Relaxed crystal structures

KFe4O8 (I4/m), relaxed in r2SCAN:
{"group": "I4/m", "cell": {"a": 9.682, "c": 2.996}, "sites": [["K", "2b", 0, 0, 0.5], ["Fe", "8h", 0.3476, 0.1621, 0], ["O", "8h", 0.1583, 0.1974, 0], ["O", "8h", 0.5336, 0.1683, 0]]}

V4TcO8 (R3m), relaxed in r2SCAN:
{"group": "R3m", "cell": {"a": 5.84, "c": 13.584}, "sites": [["V", "3a", 0, 0, 0], ["V", "9b", 0.1587, 0.8413, 0.3604], ["Tc", "3a", 0, 0, 0.5066], ["O", "3a", 0, 0, 0.28], ["O", "3a", 0, 0, 0.7567], ["O", "9b", 0.1552, 0.8448, 0.6077], ["O", "9b", 0.1573, 0.8427, 0.0969]]}

GaV4O8 (C2), relaxed in r2SCAN:
{"group": "C2", "cell": {"a": 9.93, "b": 5.839, "c": 5.86, "beta": 124.38}, "sites": [["Ga", "2a", 0, 0, 0], ["V", "2b", 0, 0.4746, 0.5], ["V", "2b", 0, 0.9423, 0.5], ["V", "4c", 0.2376, 0.6579, 0.0443], ["O", "4c", 0.0123, 0.7253, 0.7662], ["O", "4c", 0.0233, 0.1962, 0.7536], ["O", "4c", 0.2398, 0.9565, 0.2028], ["O", "4c", 0.2479, 0.9374, 0.7556]]}

Rh4TcO8 (R-3m), relaxed in r2SCAN:
{"group": "R-3m", "cell": {"a": 6.152, "c": 13.981}, "sites": [["Tc", "3a", 0, 0, 0], ["Rh", "3b", 0, 0, 0.5], ["Rh", "9d", 0.5, 0, 0.5], ["O", "6c", 0, 0, 0.2331], ["O", "18h", 0.4904, 0.5096, 0.7564]]}

KTc4O8 (C2/m), relaxed in r2SCAN:
{"group": "C2/m", "cell": {"a": 13.749, "b": 3.059, "c": 9.903, "beta": 133.27}, "sites": [["K", "2a", 0, 0, 0], ["Tc", "4i", 0.1669, 0, 0.4799], ["Tc", "4i", 0.3357, 0, 0.1889], ["O", "4i", 0.0369, 0, 0.7019], ["O", "4i", 0.3014, 0, 0.9497], ["O", "4i", 0.3381, 0, 0.3893], ["O", "4i", 0.3637, 0, 0.6868]]}

KTc4O8 (C2/m), no spin, relaxed in r2SCAN:
{"group": "C2/m", "cell": {"a": 14.523, "b": 2.774, "c": 10.396, "beta": 134.95}, "sites": [["K", "2a", 0, 0, 0], ["Tc", "4i", 0.1677, 0, 0.485], ["Tc", "4i", 0.339, 0, 0.1956], ["O", "4i", 0.0244, 0, 0.6829], ["O", "4i", 0.3073, 0, 0.9715], ["O", "4i", 0.3265, 0, 0.3677], ["O", "4i", 0.3639, 0, 0.6881]]}

RbTc4O8 (I4/m), relaxed in r2SCAN:
{"group": "I4/m", "cell": {"a": 10.285, "c": 3.072}, "sites": [["Rb", "2b", 0, 0, 0.5], ["Tc", "8h", 0.3498, 0.168, 0], ["O", "8h", 0.1514, 0.1976, 0], ["O", "8h", 0.541, 0.1611, 0]]}

Hf4VO8 (Pmmn), relaxed in r2SCAN:
{"group": "Pmmn", "origin": 1, "cell": {"a": 3.61, "b": 3.548, "c": 24.805}, "sites": [["V", "2a", 0, 0, 1.0175], ["Hf", "2b", 0, 0.5, 0.1314], ["Hf", "2b", 0, 0.5, 0.3426], ["Hf", "2b", 0, 0.5, 0.5529], ["Hf", "2b", 0, 0.5, 0.7636], ["O", "2a", 0, 0, 0.0952], ["O", "2a", 0, 0, 0.1978], ["O", "2a", 0, 0, 0.3019], ["O", "2a", 0, 0, 0.4069], ["O", "2a", 0, 0, 0.5117], ["O", "2a", 0, 0, 0.6173], ["O", "2a", 0, 0, 0.7233], ["O", "2a", 0, 0, 0.8317]]}

CrTh4O8 (P-4), relaxed in r2SCAN:
{"group": "P-4", "cell": {"a": 3.956, "c": 49.689}, "sites": [["Cr", "4h", 0.2609, 0.233, 0.0206], ["Th", "2g", 0, 0.5, 0.077], ["Th", "2g", 0, 0.5, 0.1897], ["Th", "2g", 0, 0.5, 0.3026], ["Th", "2g", 0, 0.5, 0.4154], ["Th", "2g", 0, 0.5, 0.5282], ["Th", "2g", 0, 0.5, 0.641], ["Th", "2g", 0, 0.5, 0.7539], ["Th", "2g", 0, 0.5, 0.8667], ["O", "2e", 0, 0, 0.0515], ["O", "2e", 0, 0, 0.1069], ["O", "2e", 0, 0, 0.1624], ["O", "2e", 0, 0, 0.2184], ["O", "2e", 0, 0, 0.2745], ["O", "2e", 0, 0, 0.3309], ["O", "2e", 0, 0, 0.3872], ["O", "2e", 0, 0, 0.4436], ["O", "2f", 0.5, 0.5, 0.1029], ["O", "2f", 0.5, 0.5, 0.1606], ["O", "2f", 0.5, 0.5, 0.2175], ["O", "2f", 0.5, 0.5, 0.2742], ["O", "2f", 0.5, 0.5, 0.3307], ["O", "2f", 0.5, 0.5, 0.3871], ["O", "2f", 0.5, 0.5, 0.4436], ["O", "1b", 0, 0, 0.5], ["O", "1d", 0.5, 0.5, 0.5]]}

CrZr4O8 (P21212), relaxed in r2SCAN:
{"group": "P2_12_12", "cell": {"a": 3.603, "b": 3.621, "c": 46.663}, "sites": [["Cr", "4c", 0.2347, 0.2503, 0.023], ["Zr", "2b", 0, 0.5, 0.0806], ["Zr", "2b", 0, 0.5, 0.1921], ["Zr", "2b", 0, 0.5, 0.3041], ["Zr", "2b", 0, 0.5, 0.416], ["Zr", "2b", 0, 0.5, 0.5279], ["Zr", "2b", 0, 0.5, 0.6398], ["Zr", "2b", 0, 0.5, 0.7518], ["Zr", "2b", 0, 0.5, 0.8639], ["O", "2a", 0, 0, 0.0585], ["O", "2a", 0, 0, 0.1146], ["O", "2a", 0, 0, 0.1704], ["O", "2a", 0, 0, 0.2263], ["O", "2a", 0, 0, 0.2822], ["O", "2a", 0, 0, 0.3381], ["O", "2a", 0, 0, 0.3941], ["O", "2a", 0, 0, 0.45], ["O", "2a", 0, 0, 0.506], ["O", "2a", 0, 0, 0.5619], ["O", "2a", 0, 0, 0.6179], ["O", "2a", 0, 0, 0.6739], ["O", "2a", 0, 0, 0.7299], ["O", "2a", 0, 0, 0.786], ["O", "2a", 0, 0, 0.8424], ["O", "2a", 0, 0, 0.8991]]}
